Relaxed structures: Fm-3m KCl(100) on I41/amd GdVO4(110)

5 cells of KCl(100) on 3 of GdVO4(110), with [001] along [001]; the film is strained by +1.2% and −2.7% in the plane and +0.4% along its normal. The learned potential PET-MAD placed the film on the substrate, for up to three pairs of terminations. DFT then relaxed up to 6 Å on each side of the interface, with the rest of the substrate held and the rest of the film rigid, and the same atoms of each slab alone.

The interface (30 Cl, 24 Gd, 30 K, 96 O and 24 V atoms), relaxed in r2SCAN+rVV10:
204
Lattice="3.3437 5.3591 0 -14.5559 5.3591 0 0 0 51.2" pbc="T T F"
O -1.327 1.228 6.837
O -7.253 4.131 6.83
O -1.287 4.131 6.83
O -9.916 6.587 6.837
O -3.95 6.587 6.837
O -9.876 9.49 6.83
V -7.278 2.681 7.7
V -1.312 2.681 7.7
V -9.901 8.04 7.7
Gd -11.575 5.36 7.928
Gd -5.609 5.36 7.928
Gd 0.358 5.36 7.928
O -2.749 2.307 8.647
O -11.338 7.666 8.647
O -5.372 7.666 8.647
O -5.848 3.055 8.657
O 0.118 3.055 8.657
O -8.471 8.414 8.657
O -9.975 4.939 9.402
O -4.009 4.939 9.402
O 1.958 4.939 9.402
O -13.175 5.785 9.397
O -7.209 5.785 9.397
O -1.242 5.785 9.397
V 0 0.001 10.313
Gd -4.295 2.68 10.261
Gd 1.672 2.68 10.261
V -8.59 5.36 10.313
V -2.623 5.36 10.313
Gd -6.917 8.039 10.261
O -0.196 1.412 11.234
O -8.389 3.944 11.228
O -2.422 3.944 11.228
O -8.786 6.771 11.234
O -2.819 6.771 11.234
O -11.012 9.303 11.228
O -3.176 1.422 11.859
O -5.412 3.936 11.861
O 0.555 3.936 11.861
O -11.765 6.781 11.859
O -5.798 6.781 11.859
O -8.035 9.295 11.861
Gd -7.278 2.68 12.787
Gd -1.311 2.68 12.787
V -11.573 5.359 12.787
V -5.606 5.359 12.787
V 0.36 5.359 12.787
Gd -9.901 8.039 12.787
O -12.94 4.925 13.717
O -6.974 4.925 13.717
O -1.007 4.925 13.717
O -10.205 5.793 13.717
O -4.239 5.793 13.717
O 1.728 5.793 13.717
O -5.662 2.246 14.387
O 0.304 2.246 14.387
O -2.927 3.113 14.387
O -8.285 7.605 14.387
O -11.517 8.473 14.387
O -5.55 8.473 14.387
Gd 0 0 15.318
V -4.295 2.68 15.318
V 1.672 2.68 15.318
Gd -8.589 5.359 15.318
Gd -2.623 5.359 15.318
V -6.918 8.039 15.318
O -10.473 4.098 16.248
O -4.506 4.098 16.248
O 1.46 4.099 16.248
O -12.673 6.62 16.248
O -6.706 6.62 16.248
O -0.74 6.62 16.248
O -1.1 1.261 16.918
O -7.489 4.099 16.918
O -1.523 4.099 16.918
O -9.689 6.62 16.918
O -3.723 6.62 16.918
O -10.112 9.458 16.918
V -7.278 2.68 17.849
V -1.311 2.68 17.849
Gd -11.573 5.359 17.849
Gd -5.606 5.359 17.849
Gd 0.36 5.359 17.849
V -9.901 8.039 17.849
O -2.679 2.246 18.779
O -5.91 3.113 18.779
O 0.056 3.113 18.779
O -11.268 7.605 18.779
O -5.302 7.605 18.779
O -8.533 8.473 18.779
O -9.957 4.925 19.449
O -3.99 4.925 19.449
O 1.976 4.925 19.449
O -13.188 5.793 19.449
O -7.222 5.793 19.449
O -1.255 5.793 19.449
V 0 0 20.38
Gd -4.295 2.68 20.38
Gd 1.672 2.68 20.38
V -8.589 5.359 20.38
V -2.623 5.359 20.38
Gd -6.918 8.039 20.38
O -0.195 1.41 21.323
O -8.38 3.944 21.303
O -2.422 3.946 21.316
O -8.793 6.774 21.31
O -2.834 6.777 21.298
O -11.002 9.298 21.297
O -3.193 1.41 22
O -5.416 3.95 21.973
O 0.577 3.952 22.013
O -11.748 6.758 21.962
O -5.835 6.773 21.979
O -7.987 9.297 21.993
V -11.543 5.358 22.903
V -5.633 5.359 22.9
V 0.357 5.366 22.942
Gd -9.9 8.036 22.912
Gd -3.934 8.033 22.917
Gd -1.308 2.697 22.954
O -12.943 4.927 23.79
O -6.989 4.934 23.843
O -1.033 4.952 23.84
O -4.262 5.792 23.818
O -10.201 5.783 23.862
O 1.752 5.809 23.855
O -5.713 2.194 24.508
O -11.496 8.488 24.502
O -5.499 8.516 24.502
O -2.862 3.058 24.587
O -8.383 7.605 24.551
O 0.242 2.367 24.661
Gd -14.47 5.403 25.321
Gd -2.766 5.339 25.408
Gd -8.559 5.363 25.43
V -6.926 8.073 25.395
V -4.298 2.538 25.454
V 1.711 2.77 25.527
O -4.487 3.951 26.341
O -10.371 4.099 26.346
O -0.918 6.446 26.329
O -12.7 6.648 26.328
O -6.757 6.67 26.299
O 1.8 4.208 26.451
Cl -3.708 6.484 27.945
Cl -8.361 5.149 28.405
Cl -9.642 9.118 28.52
K -11.286 6.415 28.581
K -5.536 3.823 28.674
K -6.729 7.877 28.67
K -1.146 4.953 28.833
Cl -2.934 2.341 29.038
K 2.414 5.406 29
Cl 0.787 2.676 29.129
Cl -5.75 3.643 31.835
K -8.367 5.149 31.828
Cl -10.979 6.595 31.838
Cl -6.653 7.8 31.786
K -9.353 9.303 31.78
K -4.017 6.291 31.889
K -3.087 2.079 31.986
K 0.988 2.878 32.031
Cl -1.439 4.789 31.953
Cl 2.658 5.545 32.026
K -0.584 0.299 35.035
Cl -3.161 1.907 35.035
Cl 1.088 2.979 35.035
K -5.738 3.515 35.035
K -1.489 4.587 35.035
Cl -8.315 5.122 35.035
Cl -4.066 6.194 35.035
K -10.892 6.73 35.035
K -6.643 7.802 35.035
Cl -9.22 9.41 35.035
Cl -0.584 0.299 38.169
K -3.161 1.907 38.169
K 1.088 2.979 38.169
Cl -5.738 3.515 38.169
Cl -1.489 4.587 38.169
K -8.315 5.122 38.169
K -4.066 6.194 38.169
Cl -10.892 6.73 38.169
Cl -6.643 7.802 38.169
K -9.22 9.41 38.169
K -0.573 0.306 41.304
Cl -3.165 1.903 41.303
Cl 1.083 2.974 41.303
K -5.727 3.522 41.304
K -1.478 4.594 41.304
Cl -8.319 5.118 41.303
Cl -4.07 6.19 41.303
K -10.88 6.737 41.304
K -6.632 7.809 41.304
Cl -9.224 9.406 41.303
Cl -0.585 0.295 44.432
K -3.161 1.906 44.415
K 1.088 2.977 44.415
Cl -5.739 3.511 44.432
Cl -1.49 4.582 44.432
K -8.314 5.121 44.415
K -4.066 6.193 44.415
Cl -10.892 6.726 44.432
Cl -6.644 7.798 44.432
K -9.219 9.408 44.415

The strained slab of Fm-3m KCl(100) alone (30 Cl and 30 K atoms), relaxed in r2SCAN+rVV10:
60
Lattice="3.3437 5.3591 0 -14.5559 5.3591 0 0 0 28.8" pbc="T T F"
K -0.6 0.318 6.603
Cl -3.179 1.925 6.578
Cl 1.073 2.994 6.574
K -5.759 3.537 6.615
K -1.502 4.601 6.596
Cl -8.335 5.137 6.574
Cl -4.086 6.212 6.586
K -10.912 6.744 6.604
K -6.662 7.818 6.596
Cl -9.24 9.423 6.577
Cl -0.605 0.31 9.702
K -3.179 1.92 9.697
K 1.07 2.991 9.7
Cl -5.755 3.534 9.705
Cl -1.505 4.598 9.7
K -8.336 5.132 9.695
K -4.078 6.214 9.705
Cl -10.913 6.743 9.7
Cl -6.661 7.816 9.698
K -9.236 9.424 9.7
K -0.603 0.318 12.829
Cl -3.18 1.926 12.829
Cl 1.069 2.998 12.829
K -5.757 3.534 12.829
K -1.508 4.606 12.829
Cl -8.334 5.141 12.829
Cl -4.085 6.213 12.829
K -10.91 6.749 12.829
K -6.662 7.821 12.829
Cl -9.238 9.429 12.829
Cl -0.603 0.318 15.963
K -3.18 1.926 15.963
K 1.069 2.998 15.963
Cl -5.757 3.534 15.963
Cl -1.508 4.606 15.963
K -8.334 5.141 15.963
K -4.085 6.213 15.963
Cl -10.91 6.749 15.963
Cl -6.662 7.821 15.963
K -9.238 9.429 15.963
K -0.592 0.326 19.098
Cl -3.184 1.922 19.097
Cl 1.065 2.994 19.097
K -5.745 3.541 19.098
K -1.497 4.613 19.098
Cl -8.338 5.137 19.097
Cl -4.089 6.209 19.097
K -10.899 6.756 19.098
K -6.65 7.828 19.098
Cl -9.243 9.425 19.097
Cl -0.604 0.314 22.226
K -3.179 1.925 22.209
K 1.069 2.996 22.209
Cl -5.758 3.53 22.226
Cl -1.509 4.601 22.226
K -8.333 5.14 22.209
K -4.084 6.212 22.209
Cl -10.911 6.745 22.226
Cl -6.662 7.817 22.226
K -9.238 9.427 22.209
